Relaxed structures: I4/mcm Mo5Si3(101) on R-3 SbI3(10-11)

3 cells of Mo5Si3(101) on 3 of SbI3(10-11), with [11-1] along [1-210]; the film is strained by +4.6% and −1.2% in the plane and −1.2% along its normal. The learned potential PET-MAD placed the film on the substrate, for up to three pairs of terminations. DFT then relaxed up to 6 Å on each side of the interface, with the rest of the substrate held and the rest of the film rigid, and the same atoms of each slab alone.

The interface (I54Mo90Sb18Si54), relaxed in r2SCAN+rVV10:
216
Lattice="7.4315 0 0 -3.7157 21.7159 0 0 0 44.8" pbc="T T F"
I 2.483 4.489 7.278
I -1.232 11.727 7.278
I 2.483 18.966 7.278
I 4.871 1.205 8.348
I 1.156 8.444 8.348
I -2.56 15.682 8.348
Sb 3.454 6.519 8.87
Sb -0.262 13.757 8.87
Sb 3.454 20.996 8.87
I 6.118 5.066 9.441
I 2.403 12.304 9.441
I -1.313 19.543 9.441
I 1.197 1.866 10.476
I 4.913 9.104 10.476
I 1.197 16.343 10.476
Sb 3.475 0.235 10.875
Sb -0.241 7.474 10.875
Sb 3.475 14.712 10.875
I 2.492 5.694 11.363
I -1.223 12.932 11.363
I 2.492 20.171 11.363
I 4.919 2.458 12.47
I 1.203 9.697 12.47
I -2.512 16.936 12.47
I 6.228 6.297 13.478
I 2.512 13.535 13.478
I -1.203 20.774 13.478
I 1.276 3.093 14.516
I 4.992 10.332 14.516
I 1.276 17.57 14.516
Sb 3.716 1.423 15.014
Sb 0 8.662 15.014
Sb 3.716 15.9 15.014
I 2.479 6.952 15.588
I -1.237 14.19 15.588
I 2.479 21.429 15.588
I 4.952 3.711 16.506
I 1.237 10.95 16.506
I -2.479 18.188 16.506
Sb 0 2.001 17.081
Sb 3.716 9.24 17.081
Sb 0 16.478 17.081
I 2.44 0.331 17.579
I -1.276 7.569 17.579
I 2.44 14.808 17.579
I 1.203 4.366 18.617
I 4.919 11.604 18.617
I 1.203 18.843 18.617
I 6.117 0.96 19.491
I 2.452 8.239 19.65
I -1.122 15.551 19.721
I 4.761 5.028 20.343
I 1.277 12.168 20.444
I -2.211 19.368 20.812
Sb -0.324 3.654 20.987
Sb 3.599 10.557 21.034
Sb 0.191 17.78 21.101
I 2.665 16.034 21.474
I 2.158 1.631 21.635
I -1.335 8.913 21.552
I 0.934 5.772 22.437
I -0.632 15.734 23.392
I 5.5 1.771 23.564
I 4.769 12.4 23.713
I 2.408 19.833 23.826
I 3.028 8.755 24.041
I 1.252 13.003 24.064
I 4.689 5.373 24.263
Sb 4.348 17.253 24.343
Sb 1.887 2.77 24.387
I -0.984 20.354 24.381
Sb -0.697 10.269 24.489
Mo 4.023 1.697 25.91
Mo 5.133 8.852 26.078
Mo -0.887 16.191 26.073
Mo 3.328 4.176 26.338
Si 0.664 4.366 26.402
Si 0.102 8.008 26.442
Mo 4.514 11.347 26.37
Si 2.018 11.63 26.367
Si 1.48 15.254 26.449
Mo -1.747 18.699 26.412
Mo 1.086 20.365 26.412
Si 6.367 0.77 26.451
Si 3.109 18.858 26.46
Mo 6.035 5.861 26.611
Mo 0.019 13.136 26.62
Mo 2.492 9.149 26.802
Mo 1.206 1.9 26.86
Mo 3.748 16.4 26.851
Si -2.316 14.266 26.951
Si 3.763 6.968 27.075
Si -1.081 21.604 27.104
Mo -0.136 10.487 27.342
Mo 0.974 17.66 27.325
Mo 5.952 3.17 27.359
Mo 1.432 6.319 27.925
Mo 2.746 13.554 27.98
Mo -3.462 20.794 27.958
Si 3.542 2.567 28.376
Si 4.845 9.862 28.424
Si -1.387 17.098 28.455
Mo 4.772 0.399 28.643
Mo 4.102 5.09 28.631
Mo -2.059 12.365 28.564
Mo -0.846 19.611 28.593
Mo 6 7.677 28.681
Si 0.982 8.696 28.726
Mo -0.21 14.907 28.658
Si 7.159 1.445 28.763
Si 2.216 15.94 28.754
Mo 1.325 3.71 28.881
Mo 2.605 10.976 28.897
Mo 3.814 18.202 28.914
Si -0.687 5.216 29.048
Si 1.782 19.711 28.982
Si 0.577 12.477 29.061
Mo 2.148 0.709 29.536
Mo 3.395 7.974 29.475
Mo 4.648 15.189 29.496
Mo 5.73 3.053 30.145
Mo -0.433 10.31 30.143
Mo 0.792 17.546 30.14
Si 2.399 5.748 30.466
Si 3.655 12.976 30.462
Si -2.541 20.224 30.485
Mo 5.003 5.836 30.849
Mo 0.403 7.224 30.762
Mo -1.188 13.081 30.849
Mo 1.646 14.452 30.771
Mo 0.067 20.314 30.841
Mo 2.878 21.693 30.776
Si 0.651 2.246 30.885
Si 1.902 9.475 30.882
Si 3.134 16.708 30.885
Mo 3.146 3.371 30.976
Mo 4.399 10.616 30.98
Mo -1.808 17.853 30.98
Si 4.309 1.178 31.22
Si 5.548 8.417 31.22
Si -0.645 15.655 31.22
Mo 0.28 4.692 31.61
Mo 1.519 11.931 31.61
Mo 2.757 19.17 31.61
Mo 1.981 0.525 32.286
Mo 3.219 7.764 32.286
Mo 4.458 15.002 32.286
Si 5.381 4.038 32.672
Si -0.812 11.276 32.672
Si 0.427 18.515 32.672
Mo 6.555 1.851 32.919
Mo 0.362 9.09 32.919
Mo 1.601 16.329 32.919
Si 1.608 2.998 32.998
Mo 5.92 6.599 33.026
Si 2.847 10.237 32.998
Mo -0.273 13.838 33.026
Si 4.085 17.476 32.998
Mo 0.966 21.076 33.026
Mo 3.123 5.21 33.123
Mo 4.361 12.449 33.123
Mo -1.832 19.688 33.123
Si 1.127 6.708 33.393
Si 2.366 13.946 33.393
Si 3.604 21.185 33.393
Mo 3.957 2.159 33.779
Mo 5.195 9.398 33.779
Mo -0.998 16.636 33.779
Mo 0.135 4.541 34.404
Mo 1.374 11.78 34.404
Mo 2.613 19.019 34.404
Si 2.918 0.006 34.822
Si 4.157 7.245 34.822
Si -2.036 14.483 34.822
Mo 0.94 1.528 34.982
Mo 2.179 8.766 34.982
Mo 3.417 16.005 34.982
Mo 5.58 0.094 35.24
Si 2.519 3.769 35.15
Mo -0.612 7.333 35.24
Si 3.758 11.008 35.15
Mo 0.626 14.572 35.24
Si -2.435 18.246 35.15
Mo 4.938 4.839 35.302
Mo -1.255 12.078 35.302
Mo -0.016 19.316 35.302
Si 6.108 2.618 35.37
Si -0.085 9.857 35.37
Si 1.154 17.095 35.37
Mo 2.05 6.162 35.98
Mo 3.289 13.4 35.98
Mo -2.904 20.639 35.98
Mo 3.72 2.032 36.571
Mo 4.958 9.271 36.571
Mo -1.235 16.509 36.571
Mo 0.904 3.304 36.981
Mo 2.143 10.542 36.981
Mo 3.381 17.781 36.981
Si -0.181 5.638 37.166
Mo 4.849 6.533 37.234
Si 1.058 12.876 37.166
Mo -1.343 13.772 37.234
Si 2.297 20.115 37.166
Mo -0.105 21.01 37.234
Mo 6.486 1.042 37.325
Mo 0.293 8.28 37.325
Mo 1.532 15.519 37.325
Si 1.588 0.892 37.486
Si 3.264 4.46 37.48
Si 2.827 8.13 37.486
Si 4.502 11.698 37.48
Si 4.065 15.369 37.486
Si -1.691 18.937 37.48
Mo 5.683 3.651 37.608
Mo -0.51 10.89 37.608
Mo 0.729 18.128 37.608
